Relaxed structures: FrSrF3

One point defect at a time was put into FrSrF3: F vacancy; Fr vacancy. The perfect cell has 35 atoms. Its lattice was held, and the atoms relaxed.

FrSrF3 (Pm-3m), relaxed in r2SCAN:
{"group": "Pm-3m", "cell": {"a": 4.788}, "sites": [["F", "3c", 0, 0.5, 0.5], ["Fr", "1a", 0, 0, 0], ["Sr", "1b", 0.5, 0.5, 0.5]]}

FrSrF3 (Pm-3m), relaxed in PBEsol:
{"group": "Pm-3m", "cell": {"a": 4.758}, "sites": [["F", "3c", 0, 0.5, 0.5], ["Fr", "1a", 0, 0, 0], ["Sr", "1b", 0.5, 0.5, 0.5]]}

FrSrF3 (Pm-3m), relaxed in r2SCAN+D4:
{"group": "Pm-3m", "cell": {"a": 4.777}, "sites": [["F", "3c", 0, 0.5, 0.5], ["Fr", "1a", 0, 0, 0], ["Sr", "1b", 0.5, 0.5, 0.5]]}

A neutral F vacancy in FrSrF3 (Pm-3m), 35-atom cell, spin-polarized, relaxed in r2SCAN:
34
Lattice="4.7882 -4.7882 -4.7882 -4.7882 0 -9.5764 9.5764 4.7882 0" pbc="T T T"
Sr 2.391 -2.392 -11.961
F 2.442 -0.008 -11.969
F 7.134 0.008 -11.972
F 4.781 -2.385 -11.944
F 2.434 -2.393 -9.575
Fr 4.791 -0.01 -9.577
F 2.394 2.394 -9.576
F 7.12 2.394 -9.59
Fr 9.577 -0.07 -9.493
Fr 0.01 0.079 -9.498
Sr 2.394 -2.394 -7.182
F 4.788 -2.372 -7.18
Sr 7.18 -2.403 -7.167
F -2.314 0.007 -7.18
F 2.388 0.009 -7.178
F 7.182 0 -7.182
F 11.977 -0.009 -7.187
Sr 2.391 2.41 -7.178
F 4.786 2.411 -7.193
Sr 7.185 2.403 -7.197
F 9.576 2.372 -7.185
Fr 4.787 0.07 -4.872
F 2.354 -2.395 -4.79
F 7.245 -2.394 -4.775
Fr 0 0 -4.788
Fr 9.574 0.01 -4.788
F 2.429 2.398 -4.781
F 7.147 2.39 -4.796
Sr 2.398 -2.396 -2.404
F 2.314 -0.007 -2.396
F 4.79 2.377 -2.383
Sr 7.185 2.378 -2.398
F 9.584 2.385 -2.421
Fr 9.566 4.709 -0.079

A neutral F vacancy in FrSrF3 (Pm-3m), 35-atom cell, spin-polarized, relaxed in PBEsol:
34
Lattice="4.7577 -4.7577 -4.7577 -4.7577 0 -9.5155 9.5155 4.7577 0" pbc="T T T"
Sr 2.385 -2.376 -11.884
F 4.754 -2.366 -11.869
F 2.42 -0.01 -11.892
F 7.095 0.01 -11.897
F 2.417 -2.378 -9.516
Fr 4.762 -0.013 -9.514
F 2.379 2.379 -9.515
F 7.078 2.38 -9.532
Fr 9.517 -0.077 -9.423
Fr 0.012 0.088 -9.43
F 4.758 2.392 -7.15
Sr 7.14 2.39 -7.154
Sr 2.379 -2.379 -7.137
F 4.757 -2.362 -7.141
Sr 7.133 -2.39 -7.119
F -2.296 0.01 -7.135
F 2.376 0.009 -7.132
F 7.137 0 -7.137
F 11.897 -0.009 -7.141
Sr 2.38 2.397 -7.132
F 9.516 2.362 -7.132
Fr 4.756 0.077 -4.85
F 2.341 -2.38 -4.757
Fr 0 0 -4.758
Fr 9.511 0.013 -4.759
F 7.096 2.375 -4.766
F 7.195 -2.38 -4.741
F 2.419 2.382 -4.749
F 2.296 -0.01 -2.38
F 4.757 2.365 -2.365
Sr 7.136 2.361 -2.383
F 9.519 2.366 -2.405
Sr 11.888 2.376 -2.389
Fr 9.503 4.67 -0.085

A neutral F vacancy in FrSrF3 (Pm-3m), 35-atom cell, spin-polarized, relaxed in r2SCAN+D4:
34
Lattice="4.7772 -4.7772 -4.7772 -4.7772 0 -9.5544 9.5544 4.7772 0" pbc="T T T"
Sr 2.376 -2.386 -11.933
F 4.764 -2.381 -11.914
F 2.441 -0.008 -11.942
F 7.113 0.008 -11.944
F 2.428 -2.388 -9.553
Fr 4.779 -0.008 -9.557
F 2.389 2.389 -9.554
F 7.104 2.388 -9.568
Fr 9.555 -0.069 -9.473
Fr 0.008 0.078 -9.476
Sr 2.389 -2.389 -7.166
F 4.778 -2.363 -7.156
Sr 7.165 -2.397 -7.151
F -2.315 0.007 -7.163
F 2.378 0.009 -7.161
F 7.166 0 -7.166
F 11.954 -0.009 -7.171
Sr 2.382 2.404 -7.162
F 4.773 2.411 -7.175
Sr 7.167 2.397 -7.181
F 9.554 2.363 -7.176
Fr 4.777 0.069 -4.859
F 2.35 -2.389 -4.779
F 7.228 -2.388 -4.763
Fr 0 0 -4.777
Fr 9.553 0.008 -4.775
F 2.418 2.392 -4.769
F 7.136 2.385 -4.785
Sr 2.401 -2.391 -2.399
F 2.315 -0.007 -2.391
F 4.782 2.366 -2.379
Sr 7.173 2.373 -2.393
F 9.567 2.381 -2.417
Fr 9.546 4.7 -0.078

A neutral Fr vacancy in FrSrF3 (Pm-3m), 35-atom cell, spin-polarized, relaxed in r2SCAN:
{"group": "R-3", "cell": {"a": 17.916, "c": 8.293}, "sites": [["F", "9e", 0, 0.5, 0], ["F", "18f", 0.024, 0.1251, 0.3511], ["F", "18f", 0.0254, 0.6232, 0.3257], ["F", "18f", 0.0775, 0.848, 0.9979], ["Fr", "18f", 0.0468, 0.2379, 0.6652], ["Sr", "3b", 0, 0, 0.5], ["Sr", "18f", 0.0469, 0.2363, 0.1652]]}

A neutral Fr vacancy in FrSrF3 (Pm-3m), 35-atom cell, spin-polarized, relaxed in PBEsol:
{"group": "R-3", "cell": {"a": 17.802, "c": 8.241}, "sites": [["F", "9e", 0, 0.5, 0], ["F", "18f", 0.0234, 0.1249, 0.3508], ["F", "18f", 0.0261, 0.625, 0.3223], ["F", "18f", 0.0785, 0.8477, 0.9966], ["Fr", "18f", 0.0467, 0.2385, 0.6626], ["Sr", "3b", 0, 0, 0.5], ["Sr", "18f", 0.0468, 0.2362, 0.1651]]}

A neutral Fr vacancy in FrSrF3 (Pm-3m), 35-atom cell, spin-polarized, relaxed in r2SCAN+D4:
{"group": "R-3", "cell": {"a": 17.875, "c": 8.274}, "sites": [["F", "9e", 0, 0.5, 0], ["F", "18f", 0.024, 0.1251, 0.3511], ["F", "18f", 0.0255, 0.6234, 0.3254], ["F", "18f", 0.0776, 0.848, 0.9977], ["Fr", "18f", 0.0467, 0.2378, 0.6652], ["Sr", "3b", 0, 0, 0.5], ["Sr", "18f", 0.0469, 0.2362, 0.1651]]}
